Relaxed structures from a DFT study of gaseous POBr; name: bromooxophosphorus

They can include metastable forms and fragments. An ion may have rearranged or come apart. Learned potentials proposed many of the starting structures.

The neutral form of POBr (1 Br, 1 O and 1 P atoms, singlet), relaxed in ωB97X-D3(BJ):
3
pbc="F F F"
P -0.626 0.389 -0.062
O 0.188 0.613 -1.251
Br 0.439 -1.002 1.313

The cation of POBr (1 Br, 1 O and 1 P atoms, charge +1, doublet), relaxed in ωB97X-D3(BJ):
3
pbc="F F F"
P -0.454 0.358 -0.082
O 0.233 0.613 -1.328
Br 0.22 -0.971 1.41

The anion of POBr (1 Br, 1 O and 1 P atoms, charge -1, doublet), relaxed in ωB97X-D3(BJ):
3
pbc="F F F"
P -0.704 0.416 -0.084
O 0.136 0.672 -1.306
Br 0.568 -1.088 1.39
